Relaxed structures: amorphous As30Ge11Te43S16

A learned potential made each cell by melting and quenching, and DFT then relaxed it at 0 K.

A cell of the glass, with its volume free (30 As, 11 Ge, 16 S and 43 Te atoms), relaxed in r2SCAN+rVV10:
100
Lattice="14.6353 0 0 0 14.6353 0 0 0 14.6353" pbc="T T T"
As 6.885 13.528 0.413
Te 5.345 10.19 0.513
As 1.249 0.557 0.555
Te 7.924 9.008 1.017
Te 6.543 5.272 1.146
Te 9.391 5.511 1.209
Te 12.705 6.475 1.206
As 11.142 0.224 1.333
S 12.826 13.343 1.263
Te 0.711 3.892 1.479
Te 1.472 10.556 1.478
Te 7.549 1.227 1.576
As 4.95 1.637 1.719
Te 3.016 5.341 1.667
As 3.305 8.701 1.674
Te 11.375 8.893 1.968
Te 12.276 2.295 2.518
Te 9.744 11.73 2.547
Te 6.467 12.535 2.907
Te 4.17 14.086 2.994
As 7.132 8.805 3.529
As 10.202 14.148 3.531
Te 6.501 6.225 3.736
As 13.821 0.737 3.956
S 9.145 8.525 4.528
As 12.91 11.643 4.48
S 4.483 3.294 4.717
Te 2.655 10.928 4.71
Te 8.414 2.917 4.77
Ge 9.575 10.711 4.95
Te 11.516 5.42 5.022
S 0.869 3.741 5.117
As 12.115 13.946 5.121
Te 3.409 6.765 5.36
Te 14.301 7.782 5.496
S 2.333 0.549 5.786
As 13.862 2.374 5.885
Ge 2.704 2.751 5.951
As 9.084 5.163 6.044
S 11.564 10.566 6.013
Ge 6.213 2.972 6.135
Te 0.397 11.883 6.059
Te 7.565 11.872 6.106
As 4.138 9.148 6.156
As 0.467 0.534 7.052
As 12.375 6.837 7.058
As 1.467 6.89 7.13
S 5.794 1.046 7.183
S 6.225 4.687 7.599
Te 3.788 12.808 7.578
Te 7.393 8.081 7.672
S 9.144 0.362 7.816
As 2.465 9.024 8.002
S 2.893 3.407 8.077
S 13.443 5.121 8.152
Te 10.04 4.362 8.359
As 7.742 10.6 8.409
Ge 7.342 1.309 8.79
Ge 1.783 1.618 8.822
S 12.403 1.093 8.911
Te 12.532 11.922 9
Ge 7.66 3.743 9.097
Te 5.184 11.029 9.17
S 3.741 7.535 9.278
Ge 10.435 0.291 9.618
Te 3.353 14.432 9.841
Ge 6.22 7.264 9.927
Ge 13.871 5.981 10.197
Te 13.457 8.577 10.203
Te 0.214 12.883 10.252
Te 10.7 8.321 10.444
Ge 13.754 0.58 10.623
S 0.577 2.284 10.57
Te 10.468 12.539 10.703
S 9.834 2.027 10.939
S 1.359 5.465 10.858
Te 6.568 0.134 10.982
As 2.262 7.532 11.057
Te 6.808 4.642 11.407
Te 7.102 9.298 11.496
Te 3.135 10.82 11.817
As 10.225 5.113 11.969
Te 12.808 4.611 12.159
As 8.587 0.956 12.503
As 3.938 6.82 12.8
Ge 4.865 9.103 12.777
Te 12.51 0.839 12.897
As 10.29 7.421 12.924
Te 3.44 3.057 13.014
As 12.727 7.496 13.398
Te 0.852 10.154 13.404
As 7.589 3.039 13.477
As 1.002 2.588 13.792
Te 2.958 13.845 13.752
As 4.811 1 13.924
As 9.932 3.698 14.025
Te 9.022 12.557 14.09
As 14.11 13.764 14.075
Te 12.291 10.068 14.249
As 2.262 7.225 14.594

A cell of the glass, with its volume free (30 As, 11 Ge, 16 S and 43 Te atoms), relaxed in r2SCAN+rVV10:
100
Lattice="14.672 0 0 0 14.672 0 0 0 14.672" pbc="T T T"
Ge 3.489 4.948 0.343
S 1.857 10.105 0.35
S 13.452 4.36 0.397
S 1.916 6.541 0.392
As 11.865 2.801 0.782
S 2.344 3.09 0.863
Te 1.847 13.902 1.39
Te 5.103 11.027 1.814
S 5.064 5.414 1.899
Ge 2.528 11.469 2.01
As 6.554 3.672 2.162
Te 10.128 8.366 2.4
Te 13.022 10.839 2.509
Te 7.534 7.45 2.558
Te 6.039 0.357 2.748
As 12.069 13.318 2.998
Te 9.542 12.684 3.172
As 8.365 4.988 3.257
As 0.489 8.619 3.448
Te 13.722 4.688 3.509
Te 2.783 7.379 3.622
Te 0.095 2.112 3.734
As 6.03 12.565 3.731
Te 9.878 1.84 3.854
Ge 9.677 10.275 4.137
As 1.552 10.785 4.209
As 3.641 9.609 4.827
Te 4.013 2.094 5.021
As 2.373 14.662 4.952
Te 7.443 0.933 5.059
Te 7.371 9.921 5.345
S 11.483 9.748 5.362
As 12.827 13.266 5.41
Te 6.888 4.492 5.458
Ge 13.274 1.034 5.635
Te 4.12 12.705 5.589
Te 13.065 6.06 5.83
Te 5.38 6.728 5.833
As 14.401 8.347 5.829
Te 11.228 2.624 6.112
As 10.563 13.199 6.472
As 1.737 7.273 6.743
S 3.04 9.132 6.999
Te 3.009 3.553 7.157
As 8.798 7.726 7.152
Ge 11.082 10.884 7.257
Ge 1.737 0.192 7.371
S 14.419 1.279 7.565
As 7.9 11.35 7.579
As 6.469 7.836 7.976
Te 9.779 5.509 8.29
S 13.045 10.848 8.321
As 3.627 1.396 8.482
As 9.409 9.67 8.624
Te 1.492 12.519 8.563
As 11.127 14.295 8.627
Te 7.93 1.732 8.68
As 12.928 6.688 8.856
S 5.22 13.151 8.877
As 5.865 10.958 8.95
Te 0.73 7.54 9.224
S 13.004 4.438 9.323
Te 6.451 5.704 9.509
Te 3.681 5.826 9.572
As 8.847 14.061 9.611
Ge 12.47 12.519 9.711
Te 14.625 13.705 10.506
Te 2.641 1.938 10.843
Te 3.157 10.293 10.843
As 9.603 5.275 10.874
As 5.423 14.115 10.925
Te 7.922 3.092 11.038
Te 7.588 10.945 11.033
Te 11.964 1.451 11.058
As 11.999 4.599 11.353
Te 12.292 7.313 11.356
S 11.559 11.364 11.418
Te 0.592 9.889 11.71
As 3.054 14.148 11.766
As 9.448 0.314 11.874
Ge 3.516 6.586 12.046
S 0.903 4.403 12.283
As 5.805 12.238 12.478
Te 4.71 8.801 12.699
Ge 10.546 12.907 12.72
As 1.17 6.606 12.933
S 4.556 4.863 13.084
Te 9.524 8.503 13.32
Ge 12.458 1.233 13.578
Te 7.277 14.039 13.679
S 0.065 1.184 13.76
As 0.548 11.492 13.822
Te 8.973 11.278 14.107
Ge 0.564 3.293 14.167
Te 7.258 7.378 14.152
S 11.926 13.841 14.314
Te 3.964 14.448 14.282
Te 10.103 4.528 14.469
Te 12.856 10.43 14.508
Te 7.872 2.953 14.627

A cell of the glass, with its volume free (30 As, 11 Ge, 16 S and 43 Te atoms), relaxed in r2SCAN+rVV10:
100
Lattice="14.5827 0 0 0 14.5827 0 0 0 14.5827" pbc="T T T"
Te 12.534 3.802 0.563
Te 14.252 7.32 0.807
As 14.387 2.035 1.32
S 9.281 1.108 1.371
S 10.121 7.981 1.401
Te 9.301 11.739 1.355
As 2.204 7.322 1.534
Te 2.014 3.37 1.816
Te 2.395 13.929 1.847
As 8.654 6.365 2.015
As 3.078 9.597 1.966
S 6.235 3.142 2.098
As 6.662 7.842 2.085
S 6.091 13.971 2.142
Te 13.153 12.705 2.332
Ge 7.31 1.221 2.415
Ge 9.643 9.657 2.871
Ge 7.602 12.607 3.086
As 2.956 1.462 3.327
As 1.248 10.554 3.311
Te 11.944 0.281 3.521
Te 5.264 6.266 3.619
As 13.646 2.249 3.673
Te 13.757 6.27 3.715
S 6.261 10.951 3.79
As 1.75 6.757 3.953
As 2.679 12.479 4.019
As 7.518 9.09 4.068
Te 10.71 4.366 4.264
Te 11.754 9.666 4.414
As 9.198 6.505 4.482
S 7.92 1.374 4.553
As 1.066 1.507 4.983
As 8.706 13.871 4.993
As 7.179 5.263 5.146
Te 1.992 9.027 5.297
Te 0.539 13.549 5.35
S 7.135 12.956 6.35
As 10.733 11.151 6.406
Te 2.24 4.555 6.519
Te 13.881 6.026 6.525
As 11.728 4.399 6.713
S 9.142 9.606 6.772
Te 4.86 3.493 7.009
Te 4.694 0.622 7.208
As 6.294 6.249 7.226
Te 5.627 8.844 7.442
Te 3.117 11.662 7.546
Te 8.823 1.621 7.621
Te 10.566 6.562 7.671
Te 12.941 10.392 7.661
Te 14.058 1.976 8.026
Te 1.178 14.035 8.188
As 7.035 14.335 8.158
As 7.539 10.448 8.396
As 10.896 0.389 8.679
S 1.574 8.323 8.699
Te 8.251 5.597 8.816
As 1.503 3.554 8.863
Te 9.866 12.621 9.388
As 3.007 9.927 9.485
Ge 3.674 1.515 9.676
S 0.302 5.324 9.754
Te 12.509 11.946 10.001
Te 4.228 5.592 10.135
Te 9.193 9.293 10.084
Te 12.229 3.52 10.336
Ge 1.919 6.803 10.304
S 6.023 11.413 10.381
S 5.781 2.162 10.569
As 10.292 1.773 10.663
Te 12.649 8.035 10.826
Te 1.012 11.264 10.818
Te 0.091 0.505 11.003
Te 3.774 13.624 11.147
Te 10.406 5.105 11.774
Ge 5.634 0.607 12.126
Ge 14.552 9.266 12.087
Te 1.669 2.463 12.206
Ge 6.086 10.276 12.245
Ge 5.395 6.655 12.286
S 1.485 7.572 12.402
S 4.5 8.675 12.455
As 8.406 9.441 12.582
Te 7.779 13.832 12.562
As 11.276 1.187 12.898
As 1.913 14.528 12.864
As 11.959 6.776 13.026
Te 11.364 13.13 12.997
Te 7.861 6.968 13.122
S 7.866 3.234 13.298
As 13.974 5.324 13.592
Ge 8.944 1.266 13.754
S 4.785 1.274 14.101
Te 4.382 5.209 14.232
Te 5.275 11.815 14.225
Te 2.633 10.938 14.345
As 13.623 13.067 14.306
Ge 5.951 3.147 14.447
Te 13.63 10.357 14.405

A cell of the glass, with its volume free (30 As, 11 Ge, 16 S and 43 Te atoms), relaxed in r2SCAN+rVV10:
100
Lattice="14.5888 0 0 0 14.5888 0 0 0 14.5888" pbc="T T T"
Te 3.278 7.415 0.087
Te 14.188 8.812 0.15
S 11.717 0.128 0.248
Te 1.164 2.393 0.254
As 13.214 3.048 0.269
Te 13.863 5.585 0.461
As 11.252 5.854 0.591
As 8.573 13.251 0.806
As 5.714 10.255 1.044
Te 6.117 14.09 1.198
Te 3.448 4.984 1.486
As 9.975 0.56 1.664
Te 7.565 3.678 1.795
As 7.336 8.723 2.169
Te 3.549 9.231 2.162
S 9.093 10.137 2.494
Te 1.936 12.904 2.621
Te 3.665 1.691 2.714
As 1.012 1.797 2.844
As 5.81 11.998 2.806
Te 5.756 5.563 3
As 8.291 12.184 3.033
Te 10.941 6.188 3.209
S 0.177 11.39 3.354
Te 11.473 13.767 3.376
As 0.584 4.088 3.714
Te 11.994 8.656 3.673
Te 0 7.759 4.211
Te 8.657 3.32 4.397
Te 7.873 0.661 4.618
As 1.212 9.974 4.846
As 4.475 2.76 4.926
Te 3.417 6.652 5.134
Te 13.249 3.147 5.306
Ge 2.484 4.207 5.277
As 9.941 13.897 5.506
Te 8.504 7.523 5.572
S 4.648 13.717 5.559
As 3.113 12.049 5.678
S 1.369 0.533 5.783
Ge 6.945 5.425 5.869
Te 13.329 12.592 6.063
As 4.589 10.057 6.179
Ge 3.51 0.928 6.274
Te 7.012 10.951 6.329
Ge 0.419 2.229 6.945
As 0.176 10.467 7.12
Te 11.03 0.964 7.28
S 1.912 3.837 7.434
Te 4.838 6.301 7.442
Te 8.378 3.684 7.498
As 10.658 4.953 7.559
Te 13.671 6.619 7.64
Ge 9.674 7.216 7.871
Te 7.11 13.227 7.924
Te 11.83 8.731 7.978
As 2.043 12.002 7.968
As 11.688 13.005 8.048
Te 1.571 8.148 8.444
Te 3.786 10.126 8.797
Te 3.816 0.395 8.88
S 14.239 1.479 8.9
As 5.247 2.654 9.295
As 7.889 8.003 9.422
S 13.324 12.778 9.581
Te 10.034 10.77 9.803
Te 11.202 4.197 9.987
As 13.616 5.291 10.021
Ge 1.514 1.088 10.132
S 7.361 5.903 10.185
Te 7.401 1.746 10.345
Te 7.57 12.017 10.332
S 1.838 3.034 11.186
As 9.484 8.622 11.21
S 10.713 0.011 11.324
Ge 4.058 3.357 11.383
As 1.275 13.586 11.488
Te 3.71 5.928 11.607
Te 12.544 7.031 11.571
As 0.307 10.329 11.554
Ge 12.389 13.14 11.605
Te 4.837 13.44 11.834
S 5.925 8.859 11.876
Te 2.869 10.177 11.946
Ge 6.189 6.637 11.974
As 0.274 7.967 12.344
S 12.817 2.771 12.648
As 6.687 0.66 12.661
As 7.813 9.697 12.736
S 14.074 14.16 12.737
S 11.92 11.332 12.816
Ge 11.064 1.381 13.085
As 2.828 14.192 13.334
Te 9.029 2.792 13.544
Te 5.235 2.628 13.583
As 14.08 11.29 13.772
S 7.256 6.064 13.851
Ge 8.238 8.012 14.518
Te 10.898 8.326 14.508
Te 2.615 11.819 14.566

A cell of the glass, with its volume free (30 As, 11 Ge, 16 S and 43 Te atoms), relaxed in r2SCAN+rVV10:
100
Lattice="14.6551 0 0 0 14.6551 0 0 0 14.6551" pbc="T T T"
Te 13.072 7.966 0.273
As 1.72 14.646 0.297
As 12.336 0.457 0.61
As 0.459 6.09 0.65
Te 8.976 7.493 0.802
Te 10.26 10.036 0.76
As 3.184 3.369 0.991
Te 6.272 10.847 1.112
Te 8.621 13.876 1.117
As 11.215 6.208 1.32
S 2.11 7.564 1.575
Te 10.012 3.163 2.059
Te 14.463 0.456 2.178
Te 0.135 11.195 2.282
As 10.543 0.521 2.389
S 5.066 6.097 2.498
Te 6.826 2.64 2.601
Te 4.185 1.654 2.69
As 13.989 8.735 2.688
As 2.537 10.278 2.818
Te 14.137 5.118 2.905
As 1.868 4.031 3.174
Ge 2.934 6.298 3.24
Ge 5.669 11.833 3.44
Te 3.238 12.732 3.426
Te 11.785 8.775 4.045
As 6.007 4.735 4.066
Te 12.374 13.002 4.297
S 6.807 13.586 4.306
Te 12.685 2.091 4.43
Te 8.226 6.083 4.475
S 5.978 9.894 4.539
S 9.186 10.841 5.141
Ge 1.981 9.426 5.151
S 2.756 7.265 5.29
As 13.491 7.64 5.748
Te 1.056 3.109 5.928
Ge 7.955 12.533 5.899
Te 11.972 4.519 6.121
Ge 10.833 12.061 6.082
Te 0.554 13.78 6.096
As 12.81 0.227 6.26
As 14.452 9.835 6.393
Ge 5.544 10.303 6.7
S 9.553 13.825 6.774
Te 3.128 11.056 6.928
As 7.611 5.857 7.027
Te 3.555 3.29 7.056
Te 4.403 0.651 7.381
Te 7.885 2.457 7.455
Te 11.687 7.167 7.554
As 8.234 8.204 7.562
S 6.723 11.944 7.647
S 5.934 8.431 7.802
Te 13.636 2.826 7.923
S 11.805 11.119 7.888
As 9.422 4.54 8.046
As 1.605 14.113 8.47
As 1.002 9.373 8.564
Te 4.056 5.871 9.16
S 0.549 1.094 9.362
As 10.88 1.501 9.355
As 10.403 11.932 9.513
Te 0.172 11.687 9.81
Ge 5.332 0.593 9.869
Te 14.184 7.595 9.906
As 7.606 14.245 9.939
As 8.465 1.882 9.965
Te 9.073 7.712 10.036
As 2.084 4.647 10.322
Te 8.096 5.173 10.344
Te 4.148 12.955 10.435
Te 11.725 13.973 10.569
As 4.937 7.604 10.939
S 3.271 9.118 10.914
S 2.99 2.661 11.006
As 5.215 2.872 10.995
As 11.285 3.097 11.218
Te 11.443 10.376 11.388
Ge 1.401 8.039 11.703
Te 13.777 2.569 11.892
Te 7.255 10.229 11.941
As 1.754 11.725 12.008
S 7.326 14.176 12.21
Ge 5.876 12.432 12.332
As 1.957 5.794 12.545
Te 0.527 13.982 12.691
S 10.092 1.949 12.812
Ge 9.505 11.024 13.06
Te 4.361 6.399 13.176
As 9.891 13.459 13.483
Te 5.913 2.447 13.553
Te 0.749 9.758 13.58
As 11.396 5.365 13.654
Te 7.291 4.82 13.856
Ge 9.644 3.709 14.166
S 1.883 2.147 14.267
Te 13.309 3.7 14.402
Te 4.487 12.585 14.533
Te 12.166 12.552 14.589

A cell of the glass, with its volume free (30 As, 11 Ge, 16 S and 43 Te atoms), relaxed in r2SCAN+rVV10:
100
Lattice="14.5941 0 0 0 14.5941 0 0 0 14.5941" pbc="T T T"
S 2.212 4.625 0.089
Te 7.036 9.83 0.119
Te 4.561 13.12 0.655
Te 7.133 0.69 0.756
As 14.278 9.443 0.925
Ge 4.167 4.084 1.016
Te 8.431 3.197 1.073
Te 0.276 1.775 1.448
As 11.074 2.915 1.387
As 1.943 10.472 1.355
Te 13.181 12.359 1.445
Ge 11.319 7.049 1.62
As 3.662 7.739 1.778
Te 8.668 6.636 1.912
As 5.964 11.28 1.985
S 4.927 5.912 2.174
As 8.233 12.23 2.507
As 2.238 0.459 2.577
S 1.583 7.275 2.686
Te 4.196 2.318 2.946
As 0.824 12.052 2.898
Te 10.743 0.175 3.09
Te 10.902 9.218 3.838
Te 7.961 14.543 3.905
Te 14.281 4.357 4.031
As 1.973 5.652 4.212
S 10.879 4.797 4.325
As 0.213 10.173 4.432
S 4.465 13.105 4.386
As 8.939 6.03 4.519
Te 8.409 10.519 4.532
Te 3.894 9.398 4.746
Te 12.336 1.548 4.769
Te 7.415 3.92 4.765
Te 1.631 1.005 5.117
As 12.581 6.095 5.117
As 12.535 10.845 5.146
Ge 5.694 11.28 5.267
As 5.377 7.388 5.511
Te 14.037 13.959 5.778
S 1.493 6.862 6.068
As 3.524 13.657 6.338
As 8.282 13.972 6.537
Te 1.146 11.423 6.565
S 5.044 0.731 6.914
As 9.492 1.554 6.874
As 12.953 9.049 6.85
Te 4.024 4.015 7.013
Ge 3.536 6.555 6.983
Te 10.617 12.945 7.148
As 12.278 5.014 7.365
Te 6.893 8.284 7.435
As 10.596 8.937 7.623
Te 7.777 3.321 7.747
Te 10.08 6.372 7.81
Te 4.839 11.421 7.816
As 7.252 12.156 8.712
S 3.304 7.75 8.842
Te 13.642 10.68 8.796
Te 14.023 6.326 8.87
As 10.19 0.365 8.971
S 1.301 2.035 9.01
Ge 4.946 0.284 9.088
S 12.23 1.338 9.119
Ge 3.133 3.298 9.331
As 5.359 8.152 9.645
S 3.2 13.561 9.559
S 6.813 14 9.96
Te 6.533 5.794 10.155
Te 11.354 9.48 10.176
S 4.785 2.113 10.337
Ge 1.771 0.424 10.52
Te 8.343 2.529 10.579
S 0.066 13.602 10.698
Te 7.723 10.484 10.768
S 2.664 4.802 10.893
As 12.676 7.26 10.907
Ge 12.787 0.263 11.035
Te 10.68 3.877 11.043
Te 0.23 8.776 11.344
Te 11.218 12.923 11.589
Ge 4.673 5.219 11.871
Te 3.107 10.752 12.325
Te 9.179 7.631 12.478
S 4.259 7.253 12.715
As 4.789 12.793 12.678
Te 2.48 1.317 12.825
As 13.338 1.961 12.766
Ge 7.028 11.777 12.941
As 9.391 5.004 13.024
Te 8.698 13.818 13.312
Te 5.718 3.492 13.57
Te 0.218 7.368 13.811
As 13.861 11.138 13.784
As 0.269 0.325 13.853
Te 11.127 8.785 14.099
As 1.61 12.03 14.062
Te 11.358 0.979 14.193
Te 11.682 5.011 14.346
Ge 2.753 6.783 14.299
